Relaxed surfaces of FeV5Mn4 (R-3m)

Miller indices refer to the conventional cell with roughly a = 4.2 Å, c = 25.9 Å. A slab's termination, or an adsorbate's site, needn't be the most stable one. Unless it was free, the lattice is the bulk crystal's, which may come from another functional.

A (11-20) slab (5 Fe, 20 Mn and 25 V atoms, net moment 13.4 μB), relaxed in r2SCAN:
50
Lattice="7.3098 0 0 2.4366 8.6197 0 0 0 23.0006" pbc="T T F"
V 2.404 0.832 7.244
V 7.295 2.537 7.226
V 4.873 4.31 7.21
V 2.452 6.083 7.226
V 7.343 7.788 7.244
Mn 4.863 1.72 7.373
Mn 2.427 3.445 7.369
Mn 7.32 5.175 7.369
Mn 4.883 6.899 7.373
Fe 0 0 7.475
Fe 3.655 0 9.386
V 6.09 0.846 9.408
Mn 1.214 1.734 9.392
V 3.653 2.561 9.403
Mn 6.088 3.447 9.38
V 1.218 4.31 9.4
Mn 3.659 5.173 9.38
V 6.093 6.059 9.403
Mn 8.532 6.886 9.392
V 3.657 7.773 9.408
Fe 0 0 11.5
V 2.436 0.839 11.5
Mn 4.861 1.737 11.5
V 7.304 2.561 11.5
Mn 2.433 3.447 11.5
V 4.873 4.31 11.5
Mn 7.313 5.173 11.5
V 2.442 6.058 11.5
Mn 4.885 6.883 11.5
V 7.31 7.78 11.5
Fe 3.655 0 13.614
V 6.09 0.846 13.593
Mn 1.214 1.734 13.608
V 3.653 2.561 13.598
Mn 6.088 3.447 13.621
V 1.218 4.31 13.601
Mn 3.659 5.173 13.621
V 6.093 6.059 13.598
Mn 8.532 6.886 13.608
V 3.657 7.773 13.593
Fe 0 0 15.526
Mn 4.863 1.72 15.628
Mn 2.427 3.445 15.632
Mn 7.32 5.175 15.632
Mn 4.883 6.899 15.628
V 2.404 0.832 15.757
V 7.295 2.537 15.774
V 4.873 4.31 15.79
V 2.452 6.083 15.774
V 7.343 7.788 15.757

A (1 0 -1 10) slab (5 Fe, 20 Mn and 25 V atoms, net moment 13.6 μB), relaxed in r2SCAN:
50
Lattice="4.2203 0 0 0 14.9239 0 0 0 23.0416" pbc="T T F"
V 2.11 4.489 7.216
V 2.11 7.486 7.205
V 2.11 10.486 7.247
V 2.11 1.485 7.272
V 2.11 13.393 7.299
Mn 0 2.978 7.409
Mn 0 5.983 7.403
Mn 0 8.983 7.388
Mn 0 14.909 7.379
Fe 0 11.945 7.476
Fe 2.11 0.003 9.41
V 0 1.48 9.441
Mn 2.11 2.997 9.398
V 0 4.472 9.437
Mn 2.11 5.977 9.398
V 0 7.474 9.422
Mn 2.11 8.96 9.403
V 0 10.467 9.406
Mn 2.11 11.935 9.424
V 0 13.441 9.413
V 2.11 1.504 11.507
Fe 0 2.989 11.521
V 2.11 4.475 11.534
Mn 0 5.981 11.508
V 2.11 7.452 11.543
Mn 0 8.957 11.524
V 2.11 10.451 11.521
Mn 0 11.945 11.518
V 2.11 13.45 11.498
Mn 0 14.922 11.534
Mn 2.11 0.002 13.644
V 0 1.507 13.604
Mn 2.11 2.982 13.643
V 0 4.499 13.6
Fe 2.11 5.976 13.632
V 0 7.461 13.629
Mn 2.11 8.968 13.617
V 0 10.436 13.635
Mn 2.11 11.943 13.638
V 0 13.429 13.619
Mn 0 3.001 15.632
Fe 0 8.958 15.566
Mn 0 14.92 15.638
Mn 0 5.994 15.662
V 2.11 7.51 15.742
Mn 0 11.919 15.653
V 2.11 1.49 15.826
V 2.11 4.493 15.769
V 2.11 10.417 15.795
V 2.11 13.416 15.837

A (0001) slab (2 Fe, 8 Mn and 10 V atoms, net moment 4.3 μB), relaxed in r2SCAN with the first 10 atoms held:
20
Lattice="4.2203 0 0 -2.1102 3.6549 0 0 0 30.9092" pbc="T T F"
Mn 2.11 1.218 11.573
V 0 0 12.435
Mn 0 2.437 13.297
V 2.11 1.218 14.182
Mn 0 0 15.01
V 0 2.437 15.9
Fe 2.11 1.218 16.745
V 0 0 17.59
Mn 0 2.437 18.48
V 2.11 1.218 19.308
V 0 0 7.375
Fe 0 2.437 8.276
V 2.11 1.218 8.939
Mn 0 0 9.845
V 0 2.437 10.691
Mn 0 0 20.204
V 0 2.437 21.041
Mn 2.11 1.218 21.943
V 0 0 22.8
Mn 0 2.437 23.598

A (10-11) slab (3 Fe, 12 Mn and 15 V atoms, net moment 6.7 μB), relaxed in r2SCAN with the first 12 atoms held:
30
Lattice="4.2203 0 0 -2.1102 8.7053 0 0 0 25.0556" pbc="T T F"
Mn 0 2.059 10.538
V 2.11 8.209 10.899
Mn 2.11 5.633 11.263
V 2.11 3.049 11.628
Fe 2.11 0.511 11.987
V 0 6.679 12.346
Mn 0 4.096 12.711
V 0 1.519 13.075
Mn 2.11 7.669 13.436
V 2.11 5.12 13.796
Mn 2.11 2.571 14.157
V 2.11 0.015 14.518
V 0 7.9 7.388
Mn 0 5.103 7.712
V 0 2.359 7.981
Fe 2.11 8.657 8.545
V 2.11 6.183 8.684
Mn 2.11 3.559 9.109
V 2.11 1.031 9.466
Mn 0 7.163 9.798
V 0 4.603 10.161
Mn 0 6.145 14.928
V 0 3.58 15.216
Fe 0 0.997 15.691
V 2.11 7.18 16.019
Mn 2.11 4.611 16.291
V 2.11 2.087 16.601
Mn 0 8.319 17.035
V 0 5.628 17.422
Mn 0 2.981 17.669

A (10-17) slab (8 Fe, 32 Mn and 40 V atoms, net moment 19.9 μB), relaxed in r2SCAN:
80
Lattice="4.2203 0 0 0 24.2509 0 0 0 24.9527" pbc="T T F"
V 0 9.048 7.367
V 2.11 0.057 7.736
Mn 2.11 10.627 7.672
V 0 12.122 7.729
Mn 0 22.743 7.65
Mn 0 1.488 8.138
Mn 2.11 13.59 8.158
V 2.11 3.02 8.256
V 0 15.106 8.28
Fe 0 4.423 8.736
V 2.11 5.921 8.778
Fe 2.11 16.521 8.76
V 0 17.967 8.844
Mn 2.11 19.478 9.094
Mn 0 7.374 9.23
V 2.11 8.783 9.397
V 0 20.903 9.401
Mn 0 10.269 9.61
Mn 2.11 22.387 9.561
V 2.11 11.747 9.905
V 0 23.885 9.88
Mn 2.11 1.101 10.107
Mn 0 13.218 10.133
V 0 2.602 10.371
V 2.11 14.707 10.404
Mn 2.11 4.045 10.639
Mn 0 16.149 10.683
V 0 5.529 10.901
V 2.11 17.648 10.919
Fe 2.11 6.97 11.174
Fe 0 19.095 11.192
V 0 8.443 11.477
V 2.11 20.556 11.456
Mn 2.11 9.927 11.697
Mn 0 22.046 11.681
V 0 11.371 11.991
V 2.11 23.493 11.959
Mn 0 0.731 12.203
Mn 2.11 12.858 12.235
V 2.11 2.21 12.456
V 0 14.33 12.496
Mn 0 3.682 12.717
Mn 2.11 15.808 12.75
V 2.11 5.168 12.962
V 0 17.298 12.994
Mn 0 6.612 13.255
Mn 2.11 18.744 13.272
V 2.11 8.096 13.476
V 0 20.234 13.497
Fe 0 9.569 13.779
Fe 2.11 21.695 13.761
V 0 23.142 14.034
V 2.11 11.01 14.051
Mn 2.11 0.39 14.269
Mn 0 12.494 14.314
V 0 1.832 14.549
V 2.11 13.937 14.582
Mn 2.11 3.321 14.82
Mn 0 15.438 14.846
V 0 4.792 15.048
V 2.11 16.905 15.073
Mn 2.11 6.27 15.343
Mn 0 18.403 15.391
V 0 7.756 15.556
V 2.11 19.887 15.551
Mn 2.11 9.166 15.722
Mn 0 21.312 15.858
V 2.11 22.823 16.109
Fe 0 0.018 16.193
V 0 10.618 16.175
Fe 2.11 12.116 16.217
V 2.11 1.433 16.673
V 0 13.519 16.696
Mn 0 2.949 16.795
Mn 2.11 15.051 16.814
V 2.11 4.417 17.224
V 0 16.483 17.216
Mn 0 5.912 17.28
Mn 2.11 18.047 17.303
V 2.11 7.491 17.586

A (0 1 -1 20) slab (9 Fe, 36 Mn and 45 V atoms, net moment 24.7 μB), relaxed in r2SCAN:
90
Lattice="4.2203 0 0 0 25.8457 0 0 0 24.355" pbc="T T F"
V 0 0.841 7.296
V 0 6.075 7.271
V 0 11.26 7.304
V 0 16.436 7.34
Mn 0 19.087 7.349
Mn 0 3.543 7.364
Mn 0 8.73 7.397
Mn 0 13.908 7.424
V 0 21.632 7.395
Fe 0 24.234 7.531
V 2.11 2.551 8.428
V 2.11 7.757 8.457
V 2.11 12.94 8.501
V 2.11 18.111 8.507
Fe 2.11 20.674 8.543
V 2.11 23.283 8.461
Mn 2.11 5.171 8.554
Mn 2.11 10.357 8.582
Mn 2.11 15.532 8.579
Mn 2.11 25.836 8.561
Mn 0 1.703 9.707
V 0 4.292 9.731
Mn 0 6.879 9.7
Mn 0 12.056 9.713
Fe 0 17.232 9.739
V 0 19.812 9.733
Mn 0 22.395 9.747
V 0 24.968 9.741
V 0 9.485 9.77
V 0 14.665 9.778
Mn 2.11 3.42 10.937
Mn 2.11 8.592 10.939
V 2.11 21.54 10.918
V 2.11 0.851 10.958
V 2.11 6.031 10.968
V 2.11 11.214 10.98
Fe 2.11 13.782 10.969
V 2.11 16.383 10.955
Mn 2.11 18.962 10.962
Mn 2.11 24.117 10.966
Mn 0 5.158 12.147
Mn 0 0.007 12.198
V 0 2.587 12.195
V 0 7.755 12.187
Fe 0 10.344 12.177
V 0 12.932 12.168
Mn 0 15.53 12.208
V 0 18.1 12.16
Mn 0 20.68 12.157
V 0 23.266 12.177
Mn 2.11 1.725 13.393
V 2.11 4.305 13.4
Fe 2.11 6.905 13.386
V 2.11 9.473 13.375
Mn 2.11 12.095 13.416
V 2.11 14.656 13.387
Mn 2.11 17.268 13.418
V 2.11 19.836 13.397
Mn 2.11 22.416 13.388
V 2.11 24.993 13.437
V 0 0.875 14.622
Fe 0 3.455 14.616
V 0 6.022 14.577
Mn 0 8.631 14.642
V 0 11.202 14.585
V 0 16.395 14.624
Mn 0 18.984 14.648
V 0 21.565 14.614
Mn 0 24.138 14.608
Mn 0 13.808 14.655
Fe 2.11 0.013 15.812
V 2.11 2.576 15.848
Mn 2.11 5.156 15.776
Mn 2.11 10.331 15.773
Mn 2.11 15.516 15.801
Mn 2.11 20.697 15.794
V 2.11 7.747 15.854
V 2.11 12.93 15.898
V 2.11 18.136 15.927
V 2.11 23.249 15.894
Fe 0 22.299 16.824
Mn 0 6.779 16.931
Mn 0 1.6 17.006
V 0 4.252 17.015
Mn 0 11.958 16.958
Mn 0 17.145 16.991
V 0 24.901 16.96
V 0 9.428 17.051
V 0 14.613 17.084
V 0 19.846 17.059

A (10-10) slab (9 Fe, 36 Mn and 45 V atoms, net moment 25.4 μB), relaxed in r2SCAN:
90
Lattice="4.2203 0 0 0 25.859 0 0 0 24.3064" pbc="T T F"
V 0 2.477 7.302
V 0 7.715 7.335
Mn 0 10.203 7.341
V 0 12.862 7.276
V 0 18.066 7.256
Mn 0 20.619 7.34
V 0 23.332 7.32
Mn 0 5.042 7.361
Mn 0 15.406 7.351
Fe 0 25.762 7.558
V 2.11 11.165 8.445
V 2.11 16.39 8.436
V 2.11 21.584 8.431
V 2.11 0.834 8.473
Mn 2.11 3.435 8.54
V 2.11 6.051 8.46
Mn 2.11 13.779 8.538
Mn 2.11 18.971 8.51
Fe 2.11 8.633 8.56
Mn 2.11 24.155 8.574
Mn 0 1.757 9.723
V 0 4.307 9.732
Mn 0 6.888 9.706
V 0 9.465 9.724
Mn 0 12.071 9.682
V 0 14.681 9.711
Fe 0 17.256 9.669
V 0 19.823 9.701
Mn 0 22.441 9.698
V 0 25.034 9.761
V 2.11 2.556 10.948
Mn 2.11 5.183 10.939
V 2.11 7.775 10.933
Mn 2.11 10.365 10.924
V 2.11 12.929 10.924
Mn 2.11 15.522 10.912
V 2.11 18.088 10.902
Mn 2.11 20.714 10.907
Fe 2.11 0.013 10.975
V 2.11 23.306 10.953
V 0 11.181 12.145
Mn 0 13.792 12.139
V 0 16.404 12.128
Mn 0 18.99 12.105
V 0 0.835 12.179
Mn 0 3.448 12.167
V 0 6.058 12.161
Fe 0 8.62 12.153
V 0 21.549 12.153
Mn 0 24.108 12.201
Fe 2.11 17.226 13.331
Mn 2.11 1.717 13.394
V 2.11 4.31 13.382
Mn 2.11 6.874 13.382
V 2.11 9.464 13.373
Mn 2.11 12.056 13.368
V 2.11 14.683 13.358
V 2.11 19.792 13.354
Mn 2.11 22.384 13.4
V 2.11 25.01 13.404
V 0 18.064 14.545
V 0 2.558 14.595
Mn 0 5.169 14.624
V 0 7.774 14.582
Mn 0 10.351 14.6
V 0 12.932 14.574
Mn 0 15.483 14.584
Mn 0 20.657 14.609
V 0 23.275 14.605
Fe 0 25.842 14.637
Fe 2.11 8.606 15.747
Mn 2.11 18.944 15.733
Mn 2.11 3.461 15.769
V 2.11 11.188 15.846
Mn 2.11 13.804 15.766
V 2.11 16.406 15.833
Mn 2.11 24.128 15.796
V 2.11 0.849 15.87
V 2.11 6.074 15.862
V 2.11 21.514 15.876
Fe 0 17.336 16.749
Mn 0 12.197 16.945
Mn 0 1.833 16.955
V 0 4.377 17.03
Mn 0 7.036 16.965
V 0 9.525 16.972
V 0 14.762 17.004
V 0 19.766 16.986
Mn 0 22.479 16.967
V 0 25.033 17.051

A (2 1 -3 10) slab (9 Fe, 36 Mn and 45 V atoms, net moment 25.1 μB), relaxed in r2SCAN:
90
Lattice="9.9018 0 0 -1.7988 11.02 0 0 0 24.3294" pbc="T T F"
V 8.525 2.148 7.324
V 2.317 4.377 7.284
V 5.809 6.622 7.327
V -0.405 8.777 7.285
V 3.242 10.976 7.317
Mn 3.704 2.106 7.352
Mn 7.236 4.323 7.354
Mn 0.948 6.504 7.386
Mn -1.775 10.914 7.376
Fe 4.584 8.749 7.536
V 1.348 1.837 8.427
V 2.291 8.451 8.432
V 4.974 4.041 8.478
V 8.526 6.242 8.464
Mn 7.21 8.447 8.542
V 5.838 10.646 8.496
Mn 0.912 10.653 8.544
Fe 6.301 1.851 8.563
Mn 0 4.037 8.554
Mn 3.597 6.243 8.563
V 4.068 1.476 9.721
Mn 9.015 1.487 9.704
Mn 2.697 3.682 9.696
V 7.636 3.681 9.744
V 1.35 5.884 9.738
Fe 6.295 5.886 9.72
Mn -0.007 8.092 9.693
V 4.962 8.094 9.741
V -1.368 10.286 9.74
Mn 3.587 10.296 9.719
Mn 1.794 1.121 10.933
V 6.769 1.107 10.932
Mn 5.388 3.312 10.945
Mn -0.897 5.528 10.94
V 4.076 5.519 10.941
Mn 2.694 7.725 10.944
V 7.631 7.71 10.95
V 1.354 9.915 10.937
V 0.433 3.306 10.956
Fe 6.298 9.93 10.952
Mn -0.889 9.562 12.136
Mn 4.501 0.733 12.159
V 9.44 0.734 12.173
V 3.152 2.939 12.165
Fe 8.103 2.939 12.165
Mn 1.803 5.145 12.17
V 6.766 5.143 12.157
V 0.426 7.348 12.176
Mn 5.394 7.336 12.193
V 4.079 9.55 12.153
Mn 7.201 0.349 13.389
V 2.228 0.358 13.388
Mn 0.917 2.566 13.384
V 5.871 2.572 13.374
V -0.465 4.77 13.398
Mn 4.511 4.757 13.397
V 3.152 6.982 13.393
Fe 8.11 6.968 13.378
Mn 1.812 9.172 13.385
V 6.776 9.188 13.38
Mn 3.607 2.196 14.634
V 8.57 2.197 14.585
V 2.236 4.402 14.609
Mn 7.192 4.391 14.626
Mn 0.919 6.601 14.61
V 5.873 6.612 14.59
V -0.456 8.804 14.588
Mn 4.512 8.806 14.636
Fe -1.789 11.012 14.609
V 3.156 11.013 14.591
Mn 6.304 1.84 15.775
Fe 0.003 4.027 15.767
Mn 3.593 6.245 15.785
V 8.569 6.252 15.833
Mn 7.197 8.451 15.787
Mn 0.908 10.655 15.767
V 1.331 1.837 15.852
V 4.957 4.041 15.903
V 2.215 8.447 15.897
V 5.881 10.655 15.866
Fe -0.079 8.149 16.794
Mn 3.558 10.394 16.944
V 3.988 1.501 17.046
Mn 8.97 1.555 16.975
V 7.681 3.73 17.005
Mn 2.601 3.771 16.977
V 1.264 5.922 17.012
Mn 6.281 5.984 16.953
V 4.91 8.121 17.045
V -1.304 10.276 17.002

A (11-23) slab (5 Fe, 20 Mn and 25 V atoms, net moment 13.4 μB), relaxed in r2SCAN with the first 20 atoms held:
50
Lattice="7.3098 0 0 -1.2183 8.8742 0 0 0 24.5965" pbc="T T F"
Mn 2.437 2.345 10.35
V 4.873 3.183 10.555
Mn 0 4.02 10.76
V 2.437 4.88 10.971
Mn 4.873 5.683 11.168
V 0 6.548 11.379
Fe 2.437 7.369 11.58
V 4.873 8.19 11.781
Mn 1.218 0.18 11.993
V 3.655 0.984 12.19
Mn 6.091 1.843 12.4
V 1.218 2.681 12.605
Mn 3.655 3.518 12.81
V 6.091 4.378 13.021
Mn 1.218 5.181 13.217
V 3.655 6.046 13.429
Fe 6.091 6.867 13.63
V 1.218 7.688 13.831
Mn 3.655 8.553 14.043
V 0 0.482 14.239
V 0.029 7.507 7.354
V 6.092 0.278 7.683
Fe 2.336 8.4 7.734
Mn 1.195 1.135 7.97
V 3.632 1.966 8.043
Mn 6.077 2.796 8.366
V 1.201 3.718 8.431
Mn 3.658 4.504 8.783
V 6.096 5.383 8.886
Mn 1.213 6.196 9.192
V 3.667 7.04 9.306
Fe 6.094 7.859 9.541
V 1.224 8.693 9.762
Mn 4.881 0.67 9.935
V 0.01 1.481 10.15
Mn 2.427 1.345 14.471
V 4.874 2.179 14.64
Mn 0.005 3.038 14.894
V 2.466 3.896 15.061
Mn 4.894 4.685 15.224
V 0.019 5.571 15.499
Fe 2.433 6.394 15.539
V 4.853 7.159 15.933
Mn 0 8.055 16.037
V 2.432 8.837 16.346
Mn 6.084 0.882 16.43
V 1.219 1.697 16.77
Mn 3.703 2.524 16.829
V 6.152 3.427 17.118
Mn 1.466 4.34 17.277
